Relaxed point defects in Ag2Bi4Te7 (R-3m)

Each is one defect in a periodic cell, named by the atoms that it adds and removes. Nearby atoms may have rearranged, and its site needn't be the most stable one. Unless it was free, the lattice is the bulk crystal's, which may come from another functional.

One Bi vacancy (Ag14Bi27Te49), relaxed in r2SCAN+rVV10:
90
Lattice="-8.827 -7.6444 0 2.2068 -11.4666 0 -4.4135 -2.5481 24.2982" pbc="T T T"
Te -6.623 -19.087 0.039
Te -4.386 -15.274 0.017
Te -2.175 -11.475 0.037
Te -0.015 -7.666 0.038
Te -4.436 -7.637 0.02
Te -2.199 -3.856 0.018
Te -6.616 -11.468 0.06
Bi -6.506 -14.043 1.935
Bi -4.45 -10.085 1.937
Bi -0.075 -2.639 1.932
Bi -2.213 -14.006 2.007
Bi 0.001 -10.195 2.04
Bi -6.624 -6.383 2.005
Bi -2.193 -6.372 2.007
Te -6.613 -16.58 3.793
Te -4.403 -12.782 3.785
Te -0.015 -12.744 3.792
Te -6.592 -8.895 3.783
Te -2.198 -8.911 3.796
Te -4.41 -5.097 3.783
Te -0.033 -5.089 3.782
Ag -4.419 -15.259 5.684
Ag -6.631 -11.468 5.677
Ag -2.211 -11.487 5.697
Ag -4.452 -7.658 5.681
Ag -8.821 -7.634 5.702
Ag -0.029 -7.645 5.701
Ag -2.198 -3.848 5.677
Te -6.648 -14.012 6.983
Te -2.193 -14.032 7.001
Te -8.832 -10.184 6.979
Te -4.419 -10.213 6.984
Te -0.008 -10.194 6.99
Te -2.245 -6.385 7
Te -6.627 -6.339 7
Bi -6.63 -16.568 9.026
Bi -8.844 -12.752 9.02
Bi -4.425 -12.752 9.024
Bi -0.014 -12.749 9.02
Bi -6.636 -8.924 9.01
Bi -2.221 -8.924 9.027
Bi -4.425 -5.107 9.045
Te -8.844 -15.291 10.729
Te -4.434 -15.299 10.742
Te -6.642 -11.47 10.718
Te -2.222 -11.479 10.73
Te -8.833 -7.652 10.726
Te -4.434 -7.665 10.733
Te -2.215 -3.816 10.736
Te -2.194 -6.359 13.515
Te -8.783 -17.818 13.587
Te -6.591 -14.035 13.561
Te -2.176 -13.972 13.561
Te -8.834 -10.158 13.59
Te -4.437 -10.184 13.562
Te -6.615 -6.394 13.586
Bi -6.603 -16.553 15.283
Bi -8.833 -12.742 15.266
Bi -4.401 -12.731 15.256
Bi -11.027 -8.902 15.288
Bi -6.609 -8.914 15.291
Bi -2.198 -8.886 15.269
Bi -4.382 -5.095 15.265
Te -8.853 -15.285 17.268
Te -4.283 -15.242 17.325
Te -6.634 -11.586 17.32
Te -11.009 -11.489 17.269
Te -2.295 -11.379 17.322
Te -4.387 -7.607 17.271
Te -8.819 -7.64 17.39
Ag -8.846 -17.832 18.575
Ag -6.595 -14.095 18.649
Ag -11.022 -14.006 18.623
Ag -8.803 -10.216 18.57
Ag -4.489 -10.154 18.648
Ag -6.596 -6.338 18.574
Ag -2.127 -13.952 18.653
Te -6.616 -16.354 20.444
Te -10.953 -16.545 20.545
Te -8.872 -12.688 20.545
Te -11.193 -9.018 20.453
Te -6.439 -9.013 20.451
Te -4.424 -5.165 20.546
Te -4.407 -12.74 20.597
Bi -10.974 -19.141 22.274
Bi -8.759 -15.315 22.276
Bi -4.464 -15.312 22.275
Bi -11.036 -11.402 22.28
Bi -6.613 -11.403 22.274
Bi -4.458 -7.681 22.277
